Relaxed crystal structures

PtCOCl2 (P42/m), relaxed in r2SCAN+D4:
{"group": "P4_2/m", "cell": {"a": 10.741, "c": 3.754}, "sites": [["Pt", "4j", 0.114, 0.3823, 0], ["C", "4j", 0.1221, 0.2135, 0], ["O", "4j", 0.1291, 0.1076, 0], ["Cl", "4j", 0.1055, 0.6028, 0], ["Cl", "4j", 0.3249, 0.3899, 0]]}

Pt5C2O2Cl10 (P-1), relaxed in r2SCAN+D4:
{"group": "P-1", "cell": {"a": 3.8, "b": 6.391, "c": 20.505, "alpha": 98.07, "beta": 83.77, "gamma": 62.08}, "sites": [["Pt", "1a", 0, 0, 0], ["Pt", "2i", 0.9471, 0.9541, 0.1648], ["Pt", "2i", 0.8814, 0.9222, 0.3327], ["Cl", "2i", 0.8974, 0.2392, 0.1033], ["Cl", "2i", 0.0386, 0.7162, 0.0615], ["Cl", "2i", 0.8632, 0.195, 0.2663], ["Cl", "2i", 0.9884, 0.6713, 0.2273], ["Cl", "2i", 0.8923, 0.6347, 0.3885], ["C", "2i", 0.8158, 0.1158, 0.4128], ["O", "2i", 0.7841, 0.2297, 0.463]]}

Pt5C2O2Cl10 (P1), relaxed in r2SCAN+D4:
{"group": "P1", "cell": {"a": 7.342, "b": 8.344, "c": 8.227, "alpha": 82.05, "beta": 80.89, "gamma": 116.29}, "sites": [["Pt", "1a", 0.0005, 0.3335, 0.6665], ["Pt", "1a", 0.4926, 0.1612, 0.8485], ["Pt", "1a", -0.0105, -0.0129, 0.0262], ["Pt", "1a", 0.4895, 0.8178, 0.1906], ["Pt", "1a", 0.9925, 0.6459, 0.3563], ["Cl", "1a", 0.7893, -0.0062, 0.2707], ["Cl", "1a", 0.693, 0.7098, 1.0522], ["Cl", "1a", 0.1838, 0.976, 0.7831], ["Cl", "1a", 0.2869, 0.2606, 0.0022], ["Cl", "1a", 0.2871, 0.9282, 0.3307], ["Cl", "1a", 0.1912, 0.6423, 0.1043], ["Cl", "1a", 0.8015, 0.3514, 0.911], ["Cl", "1a", 0.6919, 0.0599, 0.6923], ["Cl", "1a", 0.2864, 0.601, 0.6587], ["Cl", "1a", 0.1718, 0.297, 0.4312], ["C", "1a", 0.8483, 0.6734, 0.5517], ["C", "1a", 0.7636, 0.4225, 0.3564], ["O", "1a", 0.7645, 0.6946, 0.667], ["O", "1a", 0.6264, 0.2906, 0.3517]]}

Pt5C2O2Cl10 (Cm), relaxed in r2SCAN+D4:
{"group": "Cm", "cell": {"a": 6.206, "b": 12.732, "c": 11.255, "beta": 93.37}, "sites": [["Pt", "2a", 0, 0, 0], ["Pt", "2a", 0.4727, 0, 0.1689], ["Pt", "2a", 0.5265, 0, 0.8312], ["Pt", "2a", 0.737, 0, 0.4148], ["Pt", "2a", 0.2562, 0, 0.581], ["Cl", "4b", 0.2336, 0.1228, 0.0877], ["Cl", "4b", 0.7667, 0.1231, 0.9137], ["Cl", "4b", 0.7075, 0.122, 0.2569], ["Cl", "4b", 0.2984, 0.1206, 0.7381], ["Cl", "4b", 0.2283, 0.128, 0.4386], ["C", "4b", 0.7552, 0.1046, 0.5326], ["O", "4b", 0.7651, 0.1645, 0.6065]]}

Pt5C2O2Cl10 (P1), relaxed in r2SCAN+D4:
{"group": "P1", "cell": {"a": 6.282, "b": 6.627, "c": 11.114, "alpha": 90.26, "beta": 93.02, "gamma": 70.72}, "sites": [["Pt", "1a", 0, 0, 0], ["Pt", "1a", 0.4694, 0.9961, 0.1683], ["Pt", "1a", 0.5294, 0.0041, 0.832], ["Pt", "1a", 0.7371, 0.994, 0.4148], ["Pt", "1a", 0.2555, 0.0035, 0.5817], ["Cl", "1a", 0.1453, 0.248, 0.087], ["Cl", "1a", 0.3163, 0.7482, 0.0901], ["Cl", "1a", 0.6843, 0.2525, 0.9111], ["Cl", "1a", 0.8544, 0.7513, 0.915], ["Cl", "1a", 0.6192, 0.2422, 0.2533], ["Cl", "1a", 0.789, 0.7459, 0.2569], ["Cl", "1a", 0.2195, 0.2521, 0.737], ["Cl", "1a", 0.383, 0.7604, 0.7433], ["Cl", "1a", 0.133, 0.2596, 0.4337], ["Cl", "1a", 0.3141, 0.7397, 0.4424], ["C", "1a", 0.6869, 0.2087, 0.5312], ["C", "1a", 0.8297, 0.781, 0.5356], ["O", "1a", 0.6571, 0.3339, 0.6032], ["O", "1a", 0.8806, 0.6586, 0.6111]]}

Pt5C2O2Cl10 (P1), relaxed in r2SCAN+D4:
{"group": "P1", "cell": {"a": 6.154, "b": 8.115, "c": 9.079, "alpha": 84.47, "beta": 77.26, "gamma": 87.4}, "sites": [["Pt", "1a", 0.0005, 0.3335, 0.6665], ["Pt", "1a", 0.5043, 0.1455, 0.8393], ["Pt", "1a", 0.0161, -0.0437, 0.0104], ["Pt", "1a", 0.5248, 0.7683, 0.1726], ["Pt", "1a", 1.0406, 0.5601, 0.3422], ["Cl", "1a", 0.7511, -0.0425, 0.2359], ["Cl", "1a", 0.7972, 0.758, 0.9545], ["Cl", "1a", 0.2838, 0.9439, 0.7892], ["Cl", "1a", 0.2366, 0.1572, 0.0626], ["Cl", "1a", 0.2605, 0.769, 0.3975], ["Cl", "1a", 0.2993, 0.5861, 0.101], ["Cl", "1a", 0.7201, 0.3497, 0.8889], ["Cl", "1a", 0.7731, 0.1271, 0.6183], ["Cl", "1a", 0.2191, 0.512, 0.743], ["Cl", "1a", 0.2876, 0.261, 0.4738], ["C", "1a", 0.8642, 0.5439, 0.5525], ["C", "1a", 0.8484, 0.4254, 0.2808], ["O", "1a", 0.7279, 0.6248, 0.6236], ["O", "1a", 0.7331, 0.3455, 0.2382]]}

Pt2COCl4 (P-1), relaxed in r2SCAN+D4:
{"group": "P-1", "cell": {"a": 3.856, "b": 6.403, "c": 17.102, "alpha": 96.39, "beta": 82.43, "gamma": 60.69}, "sites": [["Pt", "2i", 0.9728, 0.9726, 0.0988], ["Pt", "2i", 0.8944, 0.9316, 0.2999], ["Cl", "2i", 0.9375, 0.2587, 0.0242], ["Cl", "2i", 0.8881, 0.2066, 0.2201], ["Cl", "2i", 0.0031, 0.6874, 0.174], ["Cl", "2i", 0.8954, 0.6423, 0.3671], ["C", "2i", 0.8263, 0.12, 0.3957], ["O", "2i", 0.7927, 0.2309, 0.4557]]}

Pt2COCl4 (P-1), relaxed in r2SCAN+D4:
{"group": "P-1", "cell": {"a": 5.26, "b": 6.08, "c": 12.081, "alpha": 96.41, "beta": 79.23, "gamma": 106.44}, "sites": [["Pt", "2i", 0.1887, -0.0037, 0.1003], ["Pt", "2i", 0.5794, -0.0049, 0.301], ["Cl", "2i", 0.1384, 0.2613, 0.9887], ["Cl", "2i", 0.511, 0.2573, 0.1888], ["Cl", "2i", 0.2366, 0.7317, 0.2129], ["Cl", "2i", 0.6058, 0.7168, 0.4066], ["C", "2i", 0.8419, 0.1998, 0.3684], ["O", "2i", 0.0093, 0.3215, 0.4097]]}
